Relaxed surfaces of Ta2Ga3Al3 (P-4m2)

Miller indices refer to the conventional cell with roughly a = 3.8 Å, c = 8.7 Å. A slab's termination, or an adsorbate's site, needn't be the most stable one. Unless it was free, the lattice is the bulk crystal's, which may come from another functional.

A (112) slab with Al6Ga10 beyond the crystal's formula (Al15Ga19Ta6), relaxed in r2SCAN:
40
Lattice="5.3799 0 0 0 10.1557 0 0 0 24.0919" pbc="T T F"
Ga 3.986 0.194 7.208
Ga 4.011 5.186 7.235
Al 5.357 2.559 7.339
Ga 1.34 4.937 7.279
Al 2.633 2.526 7.36
Ga 0.1 7.474 7.367
Al 2.772 7.702 7.403
Ga 1.298 10.101 7.362
Ga 4.021 3.333 9.597
Al 2.663 0.782 9.728
Al 5.379 0.785 9.724
Ga 4.066 8.492 9.658
Ta 1.332 3.281 9.806
Al 0.027 5.843 9.755
Ga 2.682 5.856 9.776
Ta 1.369 8.347 9.807
Ga 1.346 1.857 12
Ta 4.035 1.923 12.033
Al 2.692 4.456 12.046
Ga 5.374 4.456 12.046
Al 0.001 9.534 12.046
Al 2.711 9.534 12.046
Ta 4.035 6.988 12.059
Ga 1.346 7.055 12.092
Ta 1.369 0.565 14.285
Al 0.027 3.068 14.337
Ga 2.682 3.056 14.316
Ta 1.332 5.631 14.286
Ga 4.066 0.419 14.434
Al 2.663 8.13 14.364
Al 5.379 8.126 14.368
Ga 4.021 5.578 14.495
Al 2.772 1.209 16.688
Ga 0.1 1.438 16.725
Al 2.633 6.386 16.732
Ga 1.298 8.966 16.73
Ga 1.34 3.975 16.813
Al 5.357 6.352 16.752
Ga 4.011 3.726 16.857
Ga 3.986 8.717 16.884

A (112) slab with Al6Ga12 beyond the crystal's formula (Al15Ga21Ta6), relaxed in r2SCAN:
42
Lattice="5.3799 0 0 0 10.1557 0 0 0 28.6549" pbc="T T F"
Ga 0.968 7.113 7.604
Ga 1.715 9.119 8.983
Ga 3.984 3.542 9.599
Ga 1.31 3.595 9.615
Ga 2.535 6.293 9.636
Ga 4.457 8.522 9.564
Al 5.375 1.025 9.675
Al 2.753 1.168 9.656
Al 5.177 5.949 9.707
Ga 1.294 1.893 11.908
Ga 1.265 7.057 11.937
Al 2.646 9.509 11.924
Al 5.3 9.514 11.997
Ta 3.98 1.896 12.093
Al 2.624 4.442 12.064
Ga 5.273 4.448 12.105
Ta 3.952 6.921 12.087
Ga 3.954 0.405 14.248
Ta 1.266 0.495 14.293
Ga 2.626 3.031 14.327
Al 5.326 3.031 14.327
Al 2.599 8.109 14.327
Al 5.31 8.109 14.327
Ta 1.266 5.566 14.362
Ga 3.954 5.656 14.407
Ga 5.273 1.613 16.55
Al 2.624 1.619 16.59
Ta 3.98 4.166 16.562
Ta 3.952 9.297 16.568
Ga 1.294 4.168 16.747
Al 2.646 6.708 16.731
Al 5.3 6.704 16.657
Ga 1.265 9.16 16.718
Al 5.177 0.112 18.948
Ga 1.31 2.466 19.04
Al 2.753 4.894 18.999
Al 5.375 5.036 18.98
Ga 2.535 9.924 19.019
Ga 3.984 2.519 19.056
Ga 4.457 7.696 19.091
Ga 1.715 7.098 19.672
Ga 0.968 9.104 21.051

A (112) slab with Al9Ga15 beyond the crystal's formula (Al30Ga36Ta14), relaxed in r2SCAN:
80
Lattice="5.3799 0 0 0 20.3114 0 0 0 24.0919" pbc="T T F"
Ga 5.349 7.597 7.111
Ga 4.022 0.069 7.176
Ga 1.35 4.859 7.22
Ga 4.043 5.204 7.15
Ga 3.993 10.081 7.249
Ga 1.371 14.862 7.16
Al 0.005 2.502 7.31
Al 2.687 2.509 7.314
Ga 1.313 10.071 7.32
Ga 1.339 0.038 7.438
Al 2.589 7.543 7.371
Al 0.032 12.534 7.409
Al 2.701 12.539 7.421
Ga 5.375 17.238 7.65
Al 2.715 17.3 7.647
Ta 4.053 14.895 7.701
Ga 4.03 3.347 9.531
Al 0.028 5.889 9.642
Ga 4.068 8.5 9.584
Al 2.68 0.791 9.715
Al 5.376 0.788 9.715
Ga 2.673 5.877 9.716
Ga 4.032 18.64 9.672
Ta 1.339 3.289 9.779
Ta 1.366 8.404 9.771
Al 0.037 10.942 9.777
Al 2.67 10.943 9.78
Ga 4.051 13.343 9.789
Ta 1.362 13.446 9.782
Ta 1.34 18.509 9.759
Al 0.003 15.953 9.907
Ga 2.695 15.966 9.879
Ga 0 4.49 11.934
Ga 1.345 1.839 11.985
Ta 4.034 1.924 11.958
Al 2.696 4.47 11.974
Ta 4.038 7.013 11.971
Al 2.717 9.534 12.046
Al 5.374 9.534 12.046
Ga 1.35 12.011 12.039
Al 2.698 19.689 12.046
Al 5.362 19.689 12.046
Ga 1.35 7.056 12.053
Ta 4.038 12.054 12.12
Al 2.696 14.597 12.118
Ta 4.034 17.143 12.134
Ga 1.345 17.228 12.107
Ga 0 14.577 12.158
Al 0.003 3.115 14.185
Ga 2.695 3.101 14.212
Ta 1.34 0.558 14.333
Ta 1.362 5.621 14.31
Ga 4.051 5.724 14.303
Al 0.037 8.125 14.315
Al 2.67 8.124 14.312
Ta 1.366 10.663 14.321
Ta 1.339 15.778 14.313
Ga 4.032 0.427 14.42
Al 0.028 13.178 14.449
Ga 2.673 13.19 14.376
Al 2.68 18.277 14.377
Al 5.376 18.279 14.377
Ga 4.068 10.567 14.508
Ga 4.03 15.72 14.561
Al 2.715 1.767 16.445
Ga 5.375 1.829 16.442
Ta 4.053 4.172 16.391
Al 0.032 6.533 16.683
Al 2.701 6.529 16.671
Al 2.589 11.524 16.721
Ga 1.339 19.03 16.654
Ga 1.313 8.997 16.772
Ga 3.993 8.986 16.842
Al 0.005 16.565 16.781
Al 2.687 16.559 16.778
Ga 1.371 4.205 16.932
Ga 4.043 13.864 16.942
Ga 1.35 14.208 16.871
Ga 4.022 18.998 16.916
Ga 5.349 11.471 16.981

A (112) slab with Al3Ga5 beyond the crystal's formula (Al15Ga17Ta8), relaxed in r2SCAN:
40
Lattice="5.3799 0 0 0 10.1557 0 0 0 24.0919" pbc="T T F"
Ga 1.379 9.839 7.148
Ga 3.934 4.888 7.243
Ga 1.257 5.158 7.395
Ga 0.004 7.513 7.373
Al 2.698 7.463 7.421
Al 0.028 2.092 7.468
Al 2.721 2.116 7.46
Ta 4.053 9.83 7.628
Ga 4.048 3.323 9.579
Ta 1.351 3.332 9.703
Al 0.001 0.775 9.769
Al 2.691 0.775 9.759
Al 0.004 5.863 9.792
Ga 2.684 5.871 9.793
Ta 1.354 8.361 9.788
Ga 4.048 8.396 9.802
Ga 1.35 1.899 11.978
Ta 4.039 1.941 12.036
Ga 0.006 4.456 12.046
Al 2.706 4.456 12.046
Al 0.004 9.534 12.046
Al 2.695 9.534 12.046
Ga 1.35 7.013 12.114
Ta 4.039 6.97 12.056
Ga 4.048 0.515 14.29
Ta 1.354 0.55 14.304
Al 0.004 3.048 14.3
Ga 2.684 3.041 14.299
Al 0.001 8.136 14.323
Al 2.691 8.137 14.333
Ta 1.351 5.579 14.389
Ga 4.048 5.588 14.513
Ta 4.053 9.237 16.464
Al 0.028 6.82 16.624
Al 2.721 6.796 16.632
Ga 0.004 1.399 16.719
Al 2.698 1.448 16.671
Ga 1.257 3.754 16.697
Ga 3.934 4.024 16.849
Ga 1.379 9.228 16.944

A (112) slab with Ga4 beyond the crystal's formula (Al12Ga16Ta8), relaxed in r2SCAN:
36
Lattice="5.3799 0 0 0 10.1557 0 0 0 26.3734" pbc="T T F"
Ga 1.3 4.586 7.625
Ga 1.296 7.086 7.643
Ga 3.959 3.176 9.333
Ga 3.967 8.569 9.506
Al 2.557 0.782 9.711
Al 5.372 0.787 9.696
Ta 1.268 3.269 9.837
Ga 2.589 5.843 9.834
Al 5.313 5.835 9.811
Ta 1.268 8.336 9.869
Ga 1.273 1.788 12.031
Ta 3.963 1.909 11.984
Ga 5.292 4.416 12.035
Ta 3.945 6.996 11.975
Al 2.622 9.521 12.043
Al 5.281 9.525 12.037
Al 2.625 4.41 12.051
Ga 1.256 6.963 12.113
Ga 3.946 0.523 14.261
Ga 2.602 3.071 14.338
Al 5.315 3.077 14.322
Ga 3.963 5.699 14.343
Al 2.591 8.117 14.336
Al 5.312 8.121 14.33
Ta 1.255 0.49 14.399
Ta 1.273 5.577 14.389
Ga 5.279 1.643 16.539
Ta 3.958 4.217 16.536
Ta 3.958 9.306 16.504
Al 2.623 1.652 16.563
Al 2.682 6.699 16.677
Al 5.247 6.704 16.662
Ga 1.277 9.073 16.867
Ga 1.269 4.31 17.04
Ga 3.985 0.401 18.73
Ga 3.99 2.901 18.748

A (112) slab with Al10Ga6 beyond the crystal's formula (Al19Ga15Ta6), relaxed in r2SCAN:
40
Lattice="5.3799 0 0 0 10.1557 0 0 0 24.0919" pbc="T T F"
Ga 1.357 4.859 7.191
Al 4.024 0.043 7.307
Al 0.022 2.477 7.336
Al 2.693 2.494 7.348
Al 4.045 5.114 7.33
Ga 5.364 7.558 7.298
Ga 1.347 10.018 7.3
Al 2.646 7.561 7.429
Ga 4.037 3.321 9.608
Al 0.013 0.777 9.724
Al 2.67 0.777 9.726
Ga 4.05 8.479 9.663
Ta 1.344 3.274 9.794
Al 0.025 5.852 9.752
Ga 2.675 5.851 9.768
Ta 1.354 8.342 9.819
Ga 1.344 1.862 11.995
Ta 4.033 1.924 12.037
Al 2.691 4.456 12.046
Ga 5.375 4.456 12.046
Al 2.698 9.534 12.046
Al 5.372 9.534 12.046
Ga 1.344 7.05 12.097
Ta 4.033 6.987 12.055
Ta 1.354 0.57 14.273
Al 0.025 3.06 14.34
Ga 2.675 3.061 14.324
Ta 1.344 5.637 14.298
Ga 4.05 0.432 14.429
Al 0.013 8.134 14.367
Al 2.67 8.135 14.366
Ga 4.037 5.59 14.484
Al 2.646 1.35 16.663
Al 2.693 6.418 16.744
Ga 5.364 1.353 16.793
Al 4.045 3.798 16.762
Al 0.022 6.434 16.756
Al 4.024 8.868 16.785
Ga 1.347 9.05 16.792
Ga 1.357 4.053 16.901

A (112) slab with Ga12Ta4 beyond the crystal's formula (Al9Ga21Ta10), relaxed in r2SCAN:
40
Lattice="5.3799 0 0 0 10.1557 0 0 0 24.0919" pbc="T T F"
Ga 1.335 4.687 7.134
Ga 1.343 9.771 7.141
Ga 2.754 2.2 7.434
Ga 5.325 2.192 7.437
Ga 2.753 7.254 7.473
Ga 5.313 7.27 7.488
Ta 4.033 4.692 7.586
Ta 4.031 9.767 7.572
Al 0.007 0.76 9.718
Al 2.678 0.761 9.718
Ga 4.035 3.23 9.742
Ta 1.345 3.316 9.749
Ta 1.348 8.378 9.747
Al 0.009 5.833 9.756
Ga 2.686 5.836 9.76
Ga 4.043 8.409 9.798
Ga 1.347 1.857 11.999
Ta 4.038 1.918 12.043
Al 2.689 4.456 12.046
Ga 5.379 4.456 12.046
Ta 4.038 6.993 12.049
Al 2.694 9.534 12.046
Al 5.373 9.534 12.046
Ga 1.347 7.054 12.093
Ta 1.348 0.533 14.345
Ga 4.043 0.502 14.294
Al 0.009 3.079 14.336
Ga 2.686 3.075 14.332
Ta 1.345 5.596 14.343
Ga 4.035 5.681 14.35
Al 0.007 8.151 14.374
Al 2.678 8.151 14.374
Ta 4.033 4.22 16.506
Ta 4.031 9.301 16.519
Ga 5.313 1.641 16.604
Ga 2.753 1.657 16.619
Ga 2.754 6.712 16.658
Ga 5.325 6.719 16.655
Ga 1.335 4.224 16.958
Ga 1.343 9.296 16.951

A (112) slab with Al2Ga4 beyond the crystal's formula (Al14Ga16Ta8), relaxed in r2SCAN:
38
Lattice="5.3799 0 0 0 10.1557 0 0 0 26.3734" pbc="T T F"
Al 2.735 7.197 7.603
Ga 0.008 7.334 7.599
Ga 1.439 4.862 7.687
Ga 4.025 3.147 9.365
Ga 4.024 8.716 9.54
Al 0.047 0.83 9.71
Al 2.632 0.834 9.725
Ta 1.331 3.282 9.85
Al 5.355 5.777 9.811
Ta 1.341 8.331 9.777
Ga 2.687 5.81 9.858
Ga 1.341 1.785 12.041
Ga 5.37 4.409 12.047
Ta 4.026 7.004 11.97
Al 2.695 9.52 12.033
Al 5.359 9.522 12.027
Ta 4.031 1.896 12.056
Al 2.698 4.405 12.053
Ga 1.333 6.999 12.06
Ga 4.023 0.487 14.313
Al 0.008 3.081 14.32
Ga 2.68 3.077 14.327
Ta 1.341 5.59 14.317
Ga 4.031 5.702 14.333
Al 0.005 8.123 14.34
Al 2.669 8.121 14.346
Ta 1.336 0.482 14.403
Ga 5.377 1.677 16.515
Ta 4.021 4.204 16.524
Al 2.665 1.71 16.562
Al 5.322 6.653 16.649
Ta 4.031 9.311 16.596
Al 2.737 6.656 16.664
Ga 1.334 8.926 16.834
Ga 1.335 4.339 17.008
Ga 4.129 2.625 18.687
Ga 2.698 0.153 18.774
Al 0.045 0.289 18.77

A (112) slab with Al2Ga10Ta4 beyond the crystal's formula (Al11Ga19Ta10), relaxed in r2SCAN:
40
Lattice="5.3799 0 0 0 10.1557 0 0 0 24.0919" pbc="T T F"
Ga 1.345 4.66 7.123
Ga 1.353 9.808 7.159
Al 2.718 2.213 7.434
Ga 5.295 2.2 7.409
Ga 2.75 7.25 7.482
Ga 5.324 7.274 7.502
Ta 4.037 4.706 7.581
Ta 4.032 9.76 7.578
Al 0.013 0.761 9.71
Al 2.685 0.756 9.723
Ga 4.033 3.216 9.719
Ta 1.345 3.317 9.744
Al 0.01 5.832 9.759
Ga 2.685 5.836 9.764
Ta 1.351 8.377 9.753
Ga 4.046 8.408 9.805
Ga 1.35 1.859 11.995
Ta 4.041 1.921 12.039
Ga 0.001 4.456 12.046
Al 2.699 4.456 12.046
Al 2.697 9.534 12.046
Al 5.376 9.534 12.046
Ta 4.041 6.99 12.053
Ga 1.35 7.052 12.097
Ta 1.351 0.535 14.339
Ga 4.046 0.504 14.287
Al 0.01 3.08 14.333
Ga 2.685 3.076 14.328
Ta 1.345 5.594 14.348
Ga 4.033 5.695 14.373
Al 0.013 8.15 14.382
Al 2.685 8.155 14.369
Ta 4.037 4.205 16.511
Ta 4.032 9.307 16.514
Ga 5.324 1.637 16.59
Ga 2.75 1.661 16.61
Al 2.718 6.699 16.658
Ga 5.295 6.712 16.683
Ga 1.353 9.259 16.933
Ga 1.345 4.252 16.969

A (112) slab with Al3Ga5 beyond the crystal's formula (Al30Ga32Ta18), relaxed in r2SCAN:
80
Lattice="5.3799 0 0 0 20.3114 0 0 0 24.0919" pbc="T T F"
Ga 1.337 4.828 7.133
Ga 1.364 9.823 7.143
Ga 1.377 14.696 7.108
Ga 3.981 20.119 7.29
Ga 1.303 0.113 7.432
Al 2.688 2.426 7.389
Al 5.372 2.44 7.38
Al 2.749 12.363 7.395
Al 5.364 12.365 7.397
Al 2.71 7.312 7.487
Ga 5.3 7.317 7.473
Ta 4.024 4.764 7.6
Ta 4.044 9.779 7.578
Ta 4.056 14.878 7.631
Ga 0.033 17.177 7.551
Al 2.717 17.265 7.562
Ga 4.035 18.628 9.644
Ga 4.03 3.257 9.731
Al 0.01 10.917 9.715
Al 2.68 10.916 9.716
Ga 4.042 13.316 9.695
Ta 1.342 18.547 9.687
Al 2.668 0.806 9.76
Al 5.376 0.805 9.763
Ta 1.34 3.331 9.757
Al 0.01 5.88 9.756
Ga 2.69 5.886 9.765
Ta 1.345 8.391 9.752
Ga 4.038 8.413 9.797
Ta 1.351 13.457 9.77
Ga 2.692 15.95 9.816
Al 5.375 15.95 9.842
Ga 1.343 1.855 12.037
Ta 4.032 1.898 12.03
Ga 0 4.501 12.018
Al 2.696 4.489 12.029
Ta 4.042 6.993 12.049
Al 2.704 9.534 12.046
Al 5.373 9.534 12.046
Ga 1.352 11.983 11.991
Ta 4.042 12.074 12.043
Al 2.701 19.689 12.046
Al 5.362 19.689 12.046
Ga 1.352 7.084 12.101
Ga 0 14.566 12.074
Al 2.696 14.578 12.063
Ga 1.343 17.212 12.055
Ta 4.032 17.17 12.062
Al 5.375 3.117 14.25
Ga 2.692 3.117 14.276
Ta 1.351 5.61 14.322
Ta 1.345 10.676 14.34
Ga 4.038 10.654 14.295
Al 0.01 13.187 14.336
Ga 2.69 13.182 14.327
Ta 1.34 15.736 14.335
Al 2.668 18.261 14.332
Al 5.376 18.262 14.329
Ga 4.035 0.439 14.448
Ta 1.342 0.52 14.405
Ga 4.042 5.751 14.397
Al 0.01 8.15 14.377
Al 2.68 8.151 14.376
Ga 4.03 15.81 14.361
Al 2.717 1.802 16.53
Ga 0.033 1.891 16.541
Ta 4.056 4.189 16.461
Ta 4.044 9.289 16.514
Ta 4.024 14.303 16.492
Al 2.71 11.755 16.605
Ga 5.3 11.75 16.619
Al 2.749 6.705 16.696
Al 5.364 6.702 16.695
Al 2.688 16.641 16.703
Al 5.372 16.628 16.712
Ga 1.303 18.954 16.66
Ga 3.981 19.259 16.802
Ga 1.364 9.244 16.949
Ga 1.377 4.372 16.984
Ga 1.337 14.24 16.959

A (112) slab with Al3Ga3 beyond the crystal's formula (Al15Ga15Ta8), relaxed in r2SCAN:
38
Lattice="5.3799 0 0 0 10.1557 0 0 0 24.0919" pbc="T T F"
Ga 1.362 9.759 7.179
Al 2.725 7.424 7.444
Al 2.707 2.028 7.509
Al 5.375 2.01 7.504
Ga 1.378 5.234 7.547
Ga 5.336 7.431 7.458
Ta 4.043 9.771 7.641
Ga 4.028 3.383 9.482
Ta 1.333 3.319 9.65
Al 2.681 0.757 9.78
Al 5.372 0.761 9.783
Ga 2.697 5.876 9.783
Al 5.374 5.856 9.781
Ta 1.347 8.381 9.813
Ga 4.04 8.399 9.836
Ga 1.341 1.931 11.98
Ta 4.03 1.953 12.027
Al 2.698 4.456 12.046
Ga 5.36 4.456 12.046
Al 0.002 9.534 12.046
Al 2.677 9.534 12.046
Ga 1.341 6.98 12.112
Ta 4.03 6.958 12.065
Ta 1.347 0.531 14.279
Ga 4.04 0.512 14.256
Ga 2.697 3.036 14.309
Al 5.374 3.056 14.311
Al 2.681 8.154 14.312
Al 5.372 8.151 14.309
Ta 1.333 5.593 14.442
Ga 4.028 5.528 14.61
Ga 1.378 3.677 16.545
Ta 4.043 9.296 16.45
Al 2.725 1.487 16.648
Ga 5.336 1.481 16.634
Al 2.707 6.884 16.583
Al 5.375 6.902 16.588
Ga 1.362 9.308 16.913

A (112) slab with Ga12Ta4 beyond the crystal's formula (Al24Ga36Ta20), relaxed in r2SCAN:
80
Lattice="5.3799 0 0 0 20.3114 0 0 0 24.0919" pbc="T T F"
Ga 1.334 4.692 7.128
Ga 1.339 9.77 7.146
Ga 1.33 14.813 7.123
Ga 1.335 19.963 7.159
Ga 2.785 2.206 7.409
Al 5.366 2.209 7.438
Ga 2.783 12.358 7.417
Al 5.367 12.357 7.441
Al 2.702 7.265 7.489
Ga 5.281 7.273 7.474
Ga 2.744 17.407 7.493
Ga 5.319 17.422 7.496
Ta 4.03 4.696 7.584
Ta 4.028 9.769 7.575
Ta 4.033 14.86 7.583
Ta 4.032 19.914 7.577
Al 0.005 0.755 9.722
Al 2.676 0.761 9.71
Ga 4.044 3.215 9.722
Ta 1.35 3.314 9.745
Al 2.666 10.918 9.715
Al 5.376 10.912 9.725
Ga 4.04 13.372 9.724
Ta 1.346 13.473 9.748
Al 0.013 5.833 9.753
Ga 2.688 5.836 9.755
Ta 1.336 8.379 9.752
Ga 4.028 8.393 9.786
Al 0.014 15.988 9.761
Ga 2.69 15.988 9.766
Ta 1.347 18.532 9.753
Ga 4.042 18.562 9.804
Ga 1.348 1.858 11.995
Ta 4.039 1.92 12.039
Al 2.689 4.458 12.04
Ga 5.372 4.456 12.043
Ta 4.035 6.991 12.049
Al 2.693 9.534 12.046
Al 5.366 9.534 12.046
Ga 1.343 12.015 11.998
Ta 4.035 12.076 12.043
Ga 5.372 14.611 12.049
Al 2.695 19.689 12.046
Al 5.374 19.689 12.046
Ga 1.343 7.052 12.094
Al 2.689 14.609 12.052
Ta 4.039 17.147 12.053
Ga 1.348 17.209 12.097
Ta 1.347 0.535 14.339
Ga 4.042 0.505 14.288
Al 0.014 3.079 14.331
Ga 2.69 3.079 14.326
Ta 1.346 5.594 14.344
Ta 1.336 10.688 14.34
Ga 4.028 10.674 14.306
Al 0.013 13.234 14.339
Ga 2.688 13.231 14.337
Ta 1.35 15.753 14.347
Ga 4.04 5.696 14.368
Al 2.666 8.149 14.377
Al 5.376 8.155 14.367
Ga 4.044 15.853 14.369
Al 0.005 18.313 14.37
Al 2.676 18.306 14.381
Ta 4.033 4.207 16.509
Ta 4.028 9.298 16.517
Ta 4.03 14.371 16.508
Ta 4.032 19.465 16.515
Ga 5.319 1.645 16.596
Ga 2.744 1.66 16.599
Al 2.702 11.803 16.602
Ga 5.281 11.794 16.618
Ga 2.783 6.709 16.674
Al 5.367 6.71 16.65
Ga 2.785 16.861 16.683
Al 5.366 16.858 16.654
Ga 1.339 9.297 16.946
Ga 1.335 19.416 16.933
Ga 1.33 4.254 16.969
Ga 1.334 14.375 16.964

A (112) slab with Al5Ga3 beyond the crystal's formula (Al17Ga15Ta8), relaxed in r2SCAN:
40
Lattice="5.3799 0 0 0 10.1557 0 0 0 24.0919" pbc="T T F"
Ga 1.357 9.84 7.148
Ga 1.32 4.895 7.263
Al 0 2.179 7.398
Al 2.7 2.173 7.416
Al 4.015 4.845 7.4
Al 2.675 7.401 7.43
Ga 5.367 7.435 7.395
Ta 4.036 9.824 7.602
Ga 4.039 3.283 9.611
Al 0.001 0.783 9.731
Al 2.683 0.776 9.737
Ta 1.346 3.323 9.752
Al 0.026 5.853 9.78
Ga 2.678 5.86 9.796
Ta 1.352 8.346 9.77
Ga 4.046 8.401 9.797
Ga 1.349 1.878 11.985
Ta 4.04 1.934 12.033
Ga 0.003 4.456 12.046
Al 2.701 4.456 12.046
Al 0 9.534 12.046
Al 2.695 9.534 12.046
Ga 1.349 7.033 12.107
Ta 4.04 6.977 12.059
Ga 4.046 0.511 14.295
Ta 1.352 0.566 14.322
Al 0.026 3.059 14.312
Ga 2.678 3.051 14.296
Ta 1.346 5.588 14.34
Al 0.001 8.128 14.361
Al 2.683 8.135 14.355
Ga 4.039 5.629 14.481
Ta 4.036 9.244 16.49
Al 2.675 1.51 16.662
Ga 5.367 1.476 16.697
Al 4.015 4.066 16.692
Al 0 6.732 16.694
Al 2.7 6.739 16.676
Ga 1.32 4.017 16.828
Ga 1.357 9.227 16.944
